Relaxed structures from a DFT study of the Y vacancy on Y-terminated CrB-type YSi(010)

They can include metastable forms and reference structures, such as a clean host or a free molecule. Learned potentials proposed many of the starting structures, and made any amorphous part.

A slab (Si32Y31), relaxed in r2SCAN with the first 16 atoms held:
63
Lattice="7.6815 -8.57 0 7.6815 8.57 0 0 0 23" pbc="T T F"
Y 6.721 -6.428 6.5
Y 2.881 -2.143 6.5
Y 6.721 -2.142 6.5
Y 10.562 -2.143 6.5
Y 2.881 2.143 6.5
Y 6.721 2.142 6.5
Y 10.562 2.143 6.5
Y 6.721 6.428 6.5
Si 4.801 -4.285 7.185
Si 8.642 -4.285 7.185
Si 0.96 0 7.185
Si 4.801 0 7.185
Si 8.642 0 7.185
Si 12.482 0 7.185
Si 4.801 4.285 7.185
Si 8.642 4.285 7.185
Si 6.724 -4.286 8.751
Si 10.559 -4.286 8.751
Si 2.879 0 8.77
Si 6.718 0 8.752
Si 10.566 0 8.752
Si 14.404 0 8.77
Si 6.724 4.286 8.751
Si 10.559 4.286 8.751
Y 8.642 -6.43 9.444
Y 4.798 -2.139 9.421
Y 8.642 -2.137 9.419
Y 12.486 -2.139 9.421
Y 4.798 2.139 9.421
Y 8.642 2.137 9.419
Y 12.486 2.139 9.421
Y 8.642 6.43 9.444
Y 6.727 -4.277 11.733
Y 10.556 -4.277 11.733
Y 6.722 0 11.747
Y 10.561 0 11.747
Y 6.727 4.277 11.733
Y 10.556 4.277 11.733
Y 2.855 0 11.815
Y 14.428 0.001 11.815
Si 4.788 -2.155 12.43
Si 12.495 -2.155 12.43
Si 8.642 -2.133 12.422
Si 8.642 2.133 12.422
Si 4.788 2.156 12.43
Si 12.495 2.156 12.43
Si 8.642 -6.405 12.48
Si 8.642 6.406 12.48
Si 6.707 -6.435 13.999
Si 2.894 -2.134 13.999
Si 6.714 -2.138 14.037
Si 10.569 -2.138 14.037
Si 2.894 2.135 13.999
Si 6.714 2.138 14.037
Si 10.569 2.138 14.037
Si 6.708 6.435 13.999
Y 4.801 -4.285 14.606
Y 8.642 -4.246 14.613
Y 4.778 0 14.63
Y 8.642 0 14.619
Y 12.505 0 14.63
Y 8.642 4.247 14.612
Y 4.801 4.285 14.606
